Relaxed structures from a DFT study of an adatom of Ti on the S face on free-standing monolayer MoSSe (Janus 2H)

They can include metastable forms and reference structures, such as a clean host or a free molecule. Learned potentials proposed many of the starting structures, and made any amorphous part.

A slab (Mo36S36Se36Ti, charge +1, net moment 1 μB), relaxed in HSE06:
109
Lattice="19.289 0 0 -9.6445 16.7047 0 0 0 19" pbc="T T F"
Se 6.41 1.861 7.242
Se 9.639 1.859 7.215
Se 12.86 1.866 7.226
Se 16.058 1.862 7.223
Se 8.03 4.64 7.22
Se 11.25 4.641 7.211
Se 14.469 4.636 7.227
Se -1.583 4.651 7.24
Se -3.21 7.424 7.219
Se 0.009 7.402 7.248
Se 3.21 7.405 7.241
Se 6.427 7.417 7.22
Se 9.643 7.423 7.207
Se 12.861 7.424 7.209
Se -4.82 10.209 7.211
Se -1.604 10.204 7.216
Se 1.609 10.199 7.221
Se 4.822 10.201 7.214
Se 8.037 10.205 7.21
Se 11.253 10.209 7.208
Se -6.427 12.997 7.22
Se -3.217 12.998 7.216
Se 0 12.993 7.212
Se 3.218 12.991 7.213
Se 6.438 12.987 7.224
Se 9.643 12.996 7.226
Se -8.015 15.793 7.24
Se -4.837 15.795 7.249
Se -1.615 15.783 7.222
Se 1.608 15.781 7.214
Se 4.826 15.779 7.227
Se 8.033 15.758 7.221
Se 4.811 4.633 7.257
Se 0.039 1.879 7.376
Se 3.145 1.893 7.374
Se 1.605 4.561 7.373
Mo 6.435 0 8.921
Mo 9.646 0.002 8.899
Mo 12.858 0.003 8.904
Mo 16.075 -0.001 8.916
Mo 8.042 2.786 8.907
Mo 11.245 2.788 8.901
Mo 14.453 2.792 8.926
Mo 17.621 2.769 8.903
Mo -3.218 5.572 8.907
Mo 6.437 5.572 8.916
Mo 9.646 5.57 8.895
Mo 12.854 5.571 8.898
Mo -4.823 8.353 8.896
Mo -1.608 8.356 8.909
Mo 1.61 8.357 8.92
Mo 4.827 8.355 8.906
Mo 8.04 8.352 8.895
Mo 11.251 8.352 8.889
Mo -6.429 11.135 8.896
Mo -3.213 11.137 8.895
Mo 0.002 11.139 8.898
Mo 3.218 11.136 8.898
Mo 6.429 11.128 8.9
Mo 9.645 11.13 8.897
Mo -4.82 13.919 8.91
Mo -1.604 13.921 8.898
Mo 1.61 13.922 8.894
Mo 4.824 13.917 8.903
Mo 8.037 13.903 8.923
Mo 11.253 13.916 8.907
Mo 9.598 16.658 8.902
Mo 4.847 2.795 8.962
Mo -0.004 5.58 8.971
Mo 3.237 5.585 8.961
Mo -6.421 16.695 8.973
Mo 1.582 2.77 9.174
S 6.467 1.851 10.447
S 9.646 1.856 10.419
S 12.835 1.857 10.422
S -1.628 4.629 10.434
S 8.051 4.645 10.422
S 11.247 4.646 10.415
S 14.451 4.662 10.422
S -3.222 7.431 10.421
S 6.441 7.434 10.421
S 9.648 7.426 10.409
S 12.855 7.43 10.409
S 3.23 7.46 10.446
S -4.822 10.209 10.411
S -1.608 10.217 10.416
S 1.609 10.221 10.421
S 4.823 10.209 10.418
S 8.039 10.201 10.414
S 11.254 10.201 10.409
S -6.428 12.983 10.421
S -3.208 12.987 10.416
S 0.004 12.994 10.412
S 3.213 12.991 10.413
S 6.418 12.969 10.421
S 9.655 12.967 10.421
S -8.059 15.765 10.434
S -1.595 15.771 10.422
S 1.606 15.775 10.414
S 4.812 15.77 10.42
S 3.327 1.817 10.506
S 16.04 1.84 10.486
S 4.857 4.661 10.468
S 1.631 4.758 10.505
S -0.007 7.46 10.451
S -4.795 15.752 10.452
S 8.005 15.75 10.484
Ti 18.361 1.314 11.082
S 0.792 2.319 11.793

A slab (Mo36S36Se36Ti, net moment 4 μB), relaxed in HSE06:
109
Lattice="19.289 0 0 -9.6445 16.7047 0 0 0 19" pbc="T T F"
Se -0.002 1.885 7.201
Se 3.208 1.854 7.199
Se 6.421 1.853 7.177
Se 9.643 1.852 7.165
Se 12.865 1.852 7.176
Se 16.076 1.853 7.195
Se -1.61 4.645 7.181
Se 1.608 4.643 7.184
Se 4.817 4.632 7.173
Se 8.034 4.632 7.162
Se 11.252 4.632 7.161
Se 14.468 4.633 7.17
Se -3.215 7.426 7.158
Se -0.001 7.427 7.162
Se 3.213 7.425 7.16
Se 6.426 7.415 7.158
Se 9.643 7.414 7.157
Se 12.86 7.416 7.157
Se -4.821 10.205 7.157
Se -1.608 10.213 7.157
Se 1.607 10.212 7.158
Se 4.819 10.205 7.159
Se 8.033 10.195 7.163
Se 11.252 10.195 7.162
Se -6.433 12.987 7.172
Se -3.221 12.997 7.168
Se 0 12.996 7.161
Se 3.221 12.998 7.17
Se 6.431 12.987 7.172
Se 9.644 12.965 7.174
Se -8.063 15.772 7.235
Se -4.84 15.783 7.191
Se -1.611 15.777 7.167
Se 1.611 15.777 7.167
Se 4.842 15.783 7.192
Se 8.073 15.776 7.242
Mo 8.038 2.78 8.85
Mo 11.249 2.781 8.849
Mo 6.43 5.565 8.847
Mo 9.643 5.561 8.842
Mo 12.857 5.565 8.844
Mo 8.033 8.338 8.841
Mo 11.253 8.338 8.84
Mo -4.823 8.351 8.84
Mo -1.608 8.36 8.841
Mo 1.606 8.36 8.842
Mo 4.82 8.351 8.841
Mo -6.421 11.123 8.846
Mo -3.215 11.134 8.842
Mo -0.001 11.139 8.841
Mo 3.213 11.134 8.843
Mo 6.419 11.124 8.848
Mo -1.607 13.92 8.847
Mo 1.606 13.92 8.847
Mo 0 16.702 8.849
Mo 3.23 0.018 8.892
Mo 16.059 0.024 8.89
Mo 0.015 0.09 8.914
Mo 1.626 2.816 8.891
Mo 4.823 2.787 8.869
Mo 14.462 2.788 8.866
Mo 17.654 2.817 8.884
Mo -3.221 5.583 8.852
Mo -0.001 5.587 8.861
Mo 3.218 5.583 8.854
Mo 9.643 11.107 8.854
Mo 8.045 13.837 8.871
Mo 11.24 13.842 8.869
Mo -4.824 13.915 8.861
Mo 4.824 13.915 8.863
Mo -3.21 16.699 8.859
Mo 3.211 16.699 8.858
S 3.232 1.873 10.4
S 6.44 1.854 10.372
S 9.644 1.853 10.364
S 12.847 1.855 10.371
S 16.052 1.877 10.399
S 8.038 4.638 10.361
S 11.249 4.638 10.36
S -1.621 4.687 10.381
S 1.617 4.688 10.383
S 4.827 4.652 10.371
S 14.459 4.653 10.368
S -3.218 7.439 10.36
S -0.002 7.446 10.365
S 3.215 7.439 10.362
S 6.427 7.42 10.358
S 9.644 7.414 10.356
S 12.86 7.42 10.357
S -4.816 10.199 10.359
S -1.607 10.212 10.357
S 1.605 10.212 10.358
S 4.814 10.2 10.361
S 8.027 10.183 10.36
S 11.26 10.182 10.36
S 9.645 12.928 10.389
S -6.416 12.958 10.377
S -3.209 12.985 10.364
S -0.001 12.99 10.361
S 3.208 12.986 10.365
S 6.414 12.959 10.383
S -8.012 15.725 10.404
S 8.025 15.735 10.403
S -4.803 15.769 10.382
S -1.6 15.771 10.368
S 1.601 15.771 10.368
S 4.806 15.771 10.382
S -0.004 2.02 10.509
Ti 0.015 0.048 11.843

A slab (Mo36S36Se36Ti, charge +2, net moment 2 μB), relaxed in rev-vdW-DF2:
109
Lattice="19.416 0 0 -9.708 16.8147 0 0 0 19" pbc="T T F"
Se 0.005 1.863 7.149
Se 3.238 1.866 7.133
Se 6.472 1.868 7.119
Se 9.707 1.868 7.119
Se 12.942 1.865 7.133
Se 16.176 1.863 7.148
Se -1.618 4.663 7.129
Se 1.62 4.668 7.126
Se 4.856 4.669 7.121
Se 8.089 4.669 7.119
Se 11.323 4.668 7.12
Se 14.559 4.667 7.124
Se -3.238 7.471 7.121
Se 0.002 7.471 7.122
Se 3.239 7.472 7.126
Se 6.474 7.471 7.134
Se 9.704 7.471 7.133
Se 12.94 7.471 7.124
Se -4.861 10.279 7.129
Se -1.618 10.277 7.121
Se 1.624 10.279 7.13
Se 4.859 10.273 7.149
Se 11.319 10.272 7.148
Se -6.473 13.085 7.148
Se -3.237 13.082 7.124
Se 0.001 13.082 7.125
Se 3.237 13.084 7.148
Se -4.855 15.884 7.133
Se -1.618 15.884 7.12
Se 1.619 15.884 7.133
Se 8.09 10.271 7.155
Se 6.462 13.071 7.175
Se 9.719 13.07 7.176
Se -8.087 15.881 7.155
Se 4.853 15.881 7.155
Se 8.089 15.891 7.176
Mo 6.476 0.004 8.833
Mo 9.704 0.004 8.833
Mo 1.626 2.807 8.845
Mo 4.86 2.803 8.834
Mo 8.09 2.801 8.828
Mo 11.32 2.803 8.833
Mo 14.554 2.807 8.844
Mo 0.001 5.603 8.833
Mo 3.239 5.602 8.833
Mo 6.473 5.598 8.834
Mo 9.706 5.598 8.833
Mo 12.94 5.602 8.832
Mo 16.177 5.603 8.832
Mo -1.619 8.407 8.828
Mo 1.619 8.406 8.833
Mo 4.853 8.397 8.846
Mo 11.326 8.396 8.844
Mo 14.56 8.405 8.832
Mo -6.473 11.21 8.849
Mo -3.236 11.212 8.832
Mo -0.001 11.212 8.833
Mo -4.845 14.017 8.844
Mo -1.618 14.016 8.832
Mo 1.609 14.017 8.844
Mo 0.023 0.007 8.879
Mo 3.245 0.005 8.855
Mo 12.935 0.005 8.855
Mo 16.157 0.007 8.879
Mo -1.618 2.8 8.85
Mo 8.089 8.394 8.856
Mo 3.237 11.21 8.851
Mo 6.476 11.184 8.878
Mo 9.703 11.183 8.878
Mo -8.071 14.027 8.878
Mo 4.835 14.027 8.878
Mo 8.091 14.011 8.857
S 0.014 1.894 10.389
S 3.251 1.882 10.379
S 6.478 1.871 10.367
S 9.702 1.871 10.367
S 12.929 1.881 10.378
S 16.166 1.895 10.388
S -1.619 4.678 10.372
S 1.622 4.679 10.371
S 4.857 4.668 10.368
S 8.09 4.663 10.367
S 11.323 4.668 10.368
S 14.556 4.679 10.37
S -3.236 7.473 10.364
S -0.002 7.473 10.365
S 3.23 7.464 10.372
S 6.467 7.452 10.379
S 9.712 7.451 10.378
S 12.949 7.463 10.37
S 4.837 10.25 10.389
S 8.089 10.239 10.407
S 11.343 10.248 10.388
S -4.847 10.271 10.371
S -1.619 10.274 10.364
S 1.61 10.271 10.372
S -6.441 13.076 10.387
S -3.225 13.078 10.37
S -0.01 13.078 10.371
S 3.205 13.077 10.389
S 6.453 13.066 10.398
S 9.727 13.065 10.401
S -8.06 15.897 10.407
S -4.834 15.886 10.378
S -1.618 15.884 10.367
S 1.599 15.886 10.378
S 4.825 15.896 10.406
S 8.09 15.901 10.401
Ti 8.09 14.009 11.881

A slab (Mo36S36Se36Ti, charge +1, net moment 3 μB), relaxed in rev-vdW-DF2:
109
Lattice="19.416 0 0 -9.708 16.8147 0 0 0 19" pbc="T T F"
Se 6.469 1.87 7.139
Se 9.707 1.87 7.127
Se 12.946 1.87 7.139
Se 4.854 4.667 7.139
Se 8.09 4.671 7.126
Se 11.325 4.671 7.126
Se 14.561 4.667 7.139
Se -3.237 7.47 7.13
Se -0.001 7.466 7.136
Se 3.237 7.47 7.13
Se 6.473 7.472 7.127
Se 9.708 7.473 7.126
Se 12.942 7.472 7.127
Se -4.857 10.276 7.13
Se -1.62 10.275 7.128
Se 1.619 10.275 7.128
Se 4.856 10.276 7.13
Se 8.093 10.276 7.139
Se 11.322 10.276 7.139
Se -3.243 13.081 7.136
Se -0.001 13.079 7.128
Se 3.241 13.081 7.136
Se -1.62 15.882 7.131
Se 1.619 15.882 7.13
Se 0 1.849 7.201
Se 3.238 1.869 7.155
Se 16.177 1.869 7.155
Se -1.619 4.661 7.154
Se 1.618 4.661 7.154
Se -6.481 13.082 7.154
Se 6.479 13.082 7.154
Se 9.708 13.076 7.155
Se -8.107 15.89 7.201
Se -4.862 15.885 7.154
Se 4.861 15.885 7.154
Se 8.105 15.889 7.201
Mo 6.48 0.002 8.848
Mo 9.707 0.002 8.836
Mo 12.935 0.002 8.848
Mo 8.093 2.806 8.838
Mo 11.322 2.806 8.838
Mo 3.242 5.61 8.848
Mo 6.476 5.606 8.838
Mo 9.707 5.605 8.834
Mo 12.939 5.606 8.838
Mo 16.173 5.61 8.847
Mo -1.62 8.407 8.838
Mo 1.619 8.407 8.838
Mo 4.856 8.406 8.836
Mo 8.091 8.402 8.838
Mo 11.324 8.402 8.838
Mo 14.559 8.406 8.836
Mo -3.237 11.208 8.838
Mo -0.001 11.209 8.834
Mo 3.236 11.208 8.838
Mo 6.47 11.201 8.848
Mo 12.945 11.201 8.848
Mo -1.618 14.013 8.838
Mo 1.616 14.013 8.838
Mo -0.001 -0.001 8.927
Mo 3.255 0.024 8.882
Mo 16.159 0.023 8.881
Mo 1.648 2.808 8.881
Mo 4.862 2.807 8.858
Mo 14.553 2.807 8.858
Mo 17.767 2.808 8.882
Mo -0.001 5.606 8.857
Mo 9.707 11.2 8.858
Mo -4.853 14.011 8.857
Mo 4.852 14.011 8.857
Mo 8.099 13.983 8.881
Mo 11.315 13.983 8.882
S -0.001 1.927 10.438
S 3.265 1.885 10.416
S 6.488 1.873 10.381
S 9.707 1.87 10.372
S 12.927 1.872 10.381
S 16.15 1.885 10.415
S -1.632 4.697 10.393
S 1.631 4.697 10.393
S 4.866 4.683 10.381
S 8.094 4.673 10.372
S 11.321 4.673 10.372
S 14.549 4.682 10.381
S -3.24 7.481 10.374
S 0 7.483 10.377
S 3.239 7.481 10.374
S 6.473 7.472 10.372
S 9.708 7.468 10.372
S 12.942 7.472 10.372
S -4.849 10.268 10.374
S -1.617 10.276 10.37
S 1.616 10.276 10.37
S 4.848 10.268 10.374
S 8.085 10.259 10.381
S 11.33 10.259 10.381
S 9.707 13.044 10.415
S -6.456 13.053 10.393
S -3.228 13.073 10.377
S -0.001 13.076 10.37
S 3.227 13.073 10.377
S 6.455 13.053 10.393
S -8.04 15.851 10.438
S -4.825 15.879 10.393
S -1.61 15.879 10.374
S 1.608 15.879 10.374
S 4.824 15.879 10.393
S 8.039 15.851 10.435
Ti 19.414 -0.001 11.874

A slab (Mo36S36Se36Ti), relaxed in rev-vdW-DF2:
109
Lattice="19.416 0 0 -9.708 16.8147 0 0 0 19" pbc="T T F"
Se 6.448 1.871 7.23
Se 9.697 1.87 7.204
Se 12.938 1.875 7.201
Se 16.148 1.859 7.164
Se -1.592 4.717 7.186
Se 4.835 4.66 7.246
Se 8.077 4.669 7.212
Se 11.319 4.67 7.197
Se 14.562 4.668 7.197
Se -3.234 7.483 7.198
Se 0.01 7.465 7.225
Se 3.226 7.451 7.23
Se 6.464 7.463 7.212
Se 9.702 7.47 7.198
Se 12.944 7.473 7.194
Se -4.852 10.277 7.195
Se -1.613 10.277 7.2
Se 1.619 10.269 7.209
Se 4.85 10.266 7.204
Se 8.086 10.27 7.197
Se 11.326 10.275 7.194
Se -6.462 13.075 7.198
Se -3.233 13.082 7.2
Se 0.001 13.079 7.2
Se 3.235 13.073 7.198
Se 6.475 13.069 7.201
Se 9.706 13.08 7.197
Se -8.037 15.88 7.186
Se -4.856 15.893 7.225
Se -1.623 15.885 7.21
Se 1.613 15.882 7.198
Se 4.847 15.877 7.196
Se 8.066 15.857 7.164
Se 0.037 1.889 7.325
Se 3.16 1.9 7.355
Se 1.607 4.589 7.354
Mo 9.71 0 8.911
Mo 12.941 0.001 8.904
Mo 8.091 2.801 8.92
Mo 11.319 2.804 8.908
Mo 14.555 2.805 8.909
Mo 17.722 2.819 8.853
Mo -3.239 5.612 8.897
Mo 6.472 5.605 8.931
Mo 9.706 5.604 8.908
Mo 12.939 5.605 8.902
Mo -4.855 8.41 8.903
Mo -1.619 8.417 8.913
Mo 1.617 8.415 8.931
Mo 4.853 8.408 8.92
Mo 8.088 8.406 8.908
Mo 11.323 8.406 8.9
Mo -6.47 11.208 8.903
Mo -3.233 11.211 8.904
Mo 0.001 11.214 8.91
Mo 3.237 11.211 8.911
Mo 6.47 11.203 8.908
Mo 9.705 11.206 8.902
Mo -8.086 14.006 8.897
Mo -4.846 14.007 8.913
Mo -1.614 14.011 8.91
Mo 1.62 14.013 8.905
Mo 4.853 14.009 8.904
Mo 8.089 14.005 8.909
Mo 9.684 16.74 8.853
Mo -3.229 16.81 8.931
Mo 6.467 16.812 8.89
Mo 4.873 2.806 8.969
Mo -0.016 5.631 8.963
Mo 3.248 5.619 8.969
Mo -6.458 16.787 8.963
Mo 1.559 2.768 9.179
S 9.711 1.867 10.447
S 12.934 1.869 10.437
S -1.637 4.649 10.44
S 11.325 4.673 10.44
S 14.556 4.682 10.432
S -3.241 7.474 10.439
S 9.71 7.474 10.439
S 12.941 7.475 10.433
S -4.854 10.276 10.436
S -1.62 10.285 10.443
S 4.854 10.279 10.447
S 8.091 10.274 10.44
S 11.326 10.273 10.433
S -6.473 13.073 10.439
S -3.229 13.071 10.443
S 0.005 13.081 10.443
S 3.237 13.081 10.441
S 6.468 13.069 10.437
S 9.714 13.068 10.432
S -8.119 15.876 10.441
S 1.621 15.88 10.441
S 4.852 15.88 10.429
S 3.329 1.809 10.52
S 6.502 1.858 10.476
S 16.169 1.852 10.48
S 4.874 4.682 10.496
S 8.099 4.672 10.453
S 1.614 4.781 10.52
S -0.013 7.51 10.473
S 3.242 7.504 10.476
S 6.478 7.481 10.453
S 1.618 10.291 10.452
S -4.828 15.851 10.473
S -1.605 15.873 10.452
S 8.071 15.879 10.48
Ti 18.576 1.384 10.902
S 0.833 2.35 11.836
